Relaxed structures from a DFT study of the etch step (*Ge)(*Si)(*SiF)SiF + HF(g) → (*Ge)(*SiF)SiF2 + *SiH (HF breaking the Si-Si back bond; Ge in place of one of the site's Si neighbours) on Si(100)-(2×1), with one F on each dimer atom

They can include metastable forms, forms that only their symmetry keeps from distorting, and reference structures, such as a clean host or a free molecule. Many lattices were held, and may come from another functional. Learned potentials proposed many of the starting structures, and made any amorphous part.

A slab (9 F, 1 Ge, 17 H and 55 Si atoms), relaxed in r2SCAN+rVV10 with the first 32 atoms held:
82
Lattice="10.8715 0 0 0 10.8715 0 0 0 25" pbc="T T F"
H 0.806 0.806 6.004
H 6.24 0.804 6
H 1.912 1.912 6.004
H 7.35 1.914 6
H 3.523 3.523 6.004
H 8.957 3.522 6
H 4.63 4.63 6.004
H 10.068 4.632 6
H 0.804 6.24 6
H 6.241 6.241 6.004
H 1.914 7.35 6
H 7.348 7.348 6.004
H 3.522 8.957 6
H 8.959 8.959 6.004
H 4.632 10.068 6
H 10.066 10.066 6.004
Si 0 0 6.927
Si 5.436 0 6.927
Si 2.718 2.718 6.927
Si 8.154 2.718 6.927
Si 0 5.436 6.927
Si 5.436 5.436 6.927
Si 2.718 8.154 6.927
Si 8.154 8.154 6.927
Si 4.077 1.359 8.286
Si 9.513 1.359 8.286
Si 1.359 4.077 8.286
Si 6.795 4.077 8.286
Si 4.077 6.795 8.286
Si 9.513 6.795 8.286
Si 1.359 9.513 8.286
Si 6.795 9.513 8.286
Si 8.135 0.019 9.643
Si 5.457 2.696 9.64
Si 10.855 2.736 9.642
Si 8.174 5.416 9.638
Si 2.698 5.455 9.643
Si 0.018 8.136 9.641
Si 5.415 8.173 9.641
Si 2.737 10.852 9.642
Si 1.359 1.356 10.933
Si 4.077 4.072 10.925
Si 6.795 6.794 10.923
Si 9.515 9.514 10.932
Si 6.796 1.359 11.069
Si 9.514 4.077 11.063
Si 1.359 6.801 11.065
Si 4.073 9.509 11.068
Si 5.44 5.429 12.245
Si 2.724 2.713 12.251
Si 8.146 8.157 12.252
Si 0.011 10.861 12.265
Si 10.854 5.457 12.446
Si 5.431 0 12.457
Si 8.162 2.717 12.457
Si 2.715 8.153 12.466
Si 9.566 1.293 13.723
Si 4.019 1.415 13.722
Si 6.748 4.132 13.717
Si 4.138 6.732 13.709
Si 9.45 6.863 13.722
Si 6.848 9.463 13.724
Si 1.311 9.562 13.749
Ge 1.402 4.037 13.769
Si 2.224 0.499 14.943
Si 4.954 3.21 14.923
Si 7.653 5.938 14.924
Si 5.94 7.643 14.895
Si 10.366 8.657 14.939
Si 8.654 10.366 14.927
Si 0.486 2.176 14.956
Si 3.273 4.942 14.954
F 2.84 8.211 16.037
F 5.356 2.809 16.424
F 8.031 5.556 16.436
F 5.485 8.026 16.413
F 8.258 10.757 16.432
F 2.644 0.169 16.455
F 0.09 2.55 16.464
F 2.938 5.311 16.478
F 10.706 8.261 16.453
H 3.611 8.223 16.562

A slab (9 F, 1 Ge, 17 H and 55 Si atoms), relaxed in r2SCAN+rVV10 with the first 32 atoms held:
82
Lattice="10.8715 0 0 0 10.8715 0 0 0 25" pbc="T T F"
H 0.806 0.806 6.004
H 6.24 0.804 6
H 1.912 1.912 6.004
H 7.35 1.914 6
H 3.523 3.523 6.004
H 8.957 3.522 6
H 4.63 4.63 6.004
H 10.068 4.632 6
H 0.804 6.24 6
H 6.241 6.241 6.004
H 1.914 7.35 6
H 7.348 7.348 6.004
H 3.522 8.957 6
H 8.959 8.959 6.004
H 4.632 10.068 6
H 10.066 10.066 6.004
Si 0 0 6.927
Si 5.436 0 6.927
Si 2.718 2.718 6.927
Si 8.154 2.718 6.927
Si 0 5.436 6.927
Si 5.436 5.436 6.927
Si 2.718 8.154 6.927
Si 8.154 8.154 6.927
Si 4.077 1.359 8.286
Si 9.513 1.359 8.286
Si 1.359 4.077 8.286
Si 6.795 4.077 8.286
Si 4.077 6.795 8.286
Si 9.513 6.795 8.286
Si 1.359 9.513 8.286
Si 6.795 9.513 8.286
Si 8.133 0.024 9.641
Si 5.457 2.699 9.642
Si 10.85 2.737 9.642
Si 8.17 5.416 9.641
Si 2.702 5.453 9.642
Si 0.021 8.136 9.64
Si 5.415 8.171 9.643
Si 2.738 10.848 9.642
Si 1.359 1.356 10.925
Si 4.08 4.076 10.933
Si 6.79 6.791 10.933
Si 9.512 9.517 10.923
Si 6.796 1.362 11.071
Si 9.506 4.075 11.065
Si 1.365 6.797 11.061
Si 4.078 9.51 11.071
Si 2.722 2.708 12.243
Si 8.146 8.165 12.244
Si 5.442 5.425 12.272
Si 0.003 10.868 12.254
Si 10.856 5.453 12.434
Si 5.432 0.005 12.46
Si 8.151 2.722 12.471
Si 2.725 8.144 12.465
Si 9.566 1.294 13.725
Si 4.018 1.423 13.721
Si 4.145 6.734 13.742
Si 9.455 6.863 13.697
Si 6.852 9.468 13.723
Si 1.308 9.562 13.722
Ge 1.403 4.034 13.754
Si 6.741 4.129 13.758
Si 2.223 0.49 14.925
Si 7.683 5.944 14.93
Si 5.967 7.65 14.911
Si 10.371 8.651 14.917
Si 8.662 10.362 14.925
Si 0.491 2.176 14.951
Si 4.934 3.207 14.961
Si 3.244 4.944 14.977
F 2.629 0.09 16.426
F 5.326 2.717 16.434
F 2.751 5.36 16.444
F 8.178 5.602 16.415
F 5.575 8.039 16.441
F 10.753 8.252 16.423
F 8.277 10.741 16.436
F 0.103 2.545 16.462
F 5.446 5.455 17.067
H 5.341 6.332 17.363

A slab (9 F, 1 Ge, 17 H and 55 Si atoms), relaxed in r2SCAN+rVV10 with the first 32 atoms held:
82
Lattice="10.8715 0 0 0 10.8715 0 0 0 25" pbc="T T F"
H 0.806 0.806 6.004
H 6.24 0.804 6
H 1.912 1.912 6.004
H 7.35 1.914 6
H 3.523 3.523 6.004
H 8.958 3.522 6
H 4.63 4.63 6.004
H 10.068 4.632 6
H 0.804 6.24 6
H 6.241 6.241 6.004
H 7.348 7.348 6.004
H 1.914 7.35 6
H 3.522 8.958 6
H 8.959 8.959 6.004
H 4.632 10.068 6
H 10.066 10.066 6.004
Si 0 0 6.927
Si 5.436 0 6.927
Si 2.718 2.718 6.927
Si 8.154 2.718 6.927
Si 0 5.436 6.927
Si 5.436 5.436 6.927
Si 2.718 8.154 6.927
Si 8.154 8.154 6.927
Si 4.077 1.359 8.286
Si 9.513 1.359 8.286
Si 1.359 4.077 8.286
Si 6.795 4.077 8.286
Si 4.077 6.795 8.286
Si 9.513 6.795 8.286
Si 1.359 9.513 8.286
Si 6.795 9.513 8.286
Si 2.727 0.006 9.632
Si 8.131 0.021 9.642
Si 5.447 2.7 9.644
Si 2.696 5.45 9.643
Si 8.191 5.409 9.649
Si 0.02 8.124 9.64
Si 5.422 8.169 9.633
Si 10.857 2.739 9.652
Si 4.058 4.064 10.941
Si 6.803 6.786 10.92
Si 9.509 9.503 10.916
Si 1.366 1.377 10.956
Si 4.084 9.543 11.015
Si 6.79 1.365 11.066
Si 9.541 4.081 11.098
Si 1.36 6.786 11.072
Si 5.426 5.433 12.233
Si 10.86 10.864 12.237
Si 2.729 2.717 12.318
Si 8.156 8.142 12.251
Si 2.715 8.213 12.38
Si 5.434 10.856 12.445
Si 8.14 2.729 12.458
Si 0.03 5.441 12.523
Si 4.17 6.854 13.602
Si 9.51 1.251 13.69
Si 4.016 1.356 13.741
Si 6.713 4.147 13.719
Si 9.441 6.843 13.739
Si 6.841 9.437 13.712
Si 1.287 9.552 13.697
Ge 1.406 3.971 13.908
H 3.245 5.967 14.351
Si 2.187 0.444 14.947
Si 7.626 5.941 14.939
Si 5.921 7.662 14.932
Si 10.361 8.649 14.92
Si 8.631 10.34 14.918
Si 0.397 2.078 14.965
Si 5.083 3.037 14.998
Si 3.083 4.159 15.68
F 5.771 2.44 16.321
F 10.768 2.415 16.45
F 8.007 5.543 16.445
F 5.499 8.06 16.425
F 10.772 8.271 16.423
F 8.249 10.741 16.421
F 2.593 10.868 16.429
F 3.186 5.467 16.577
F 2.573 3.049 16.724
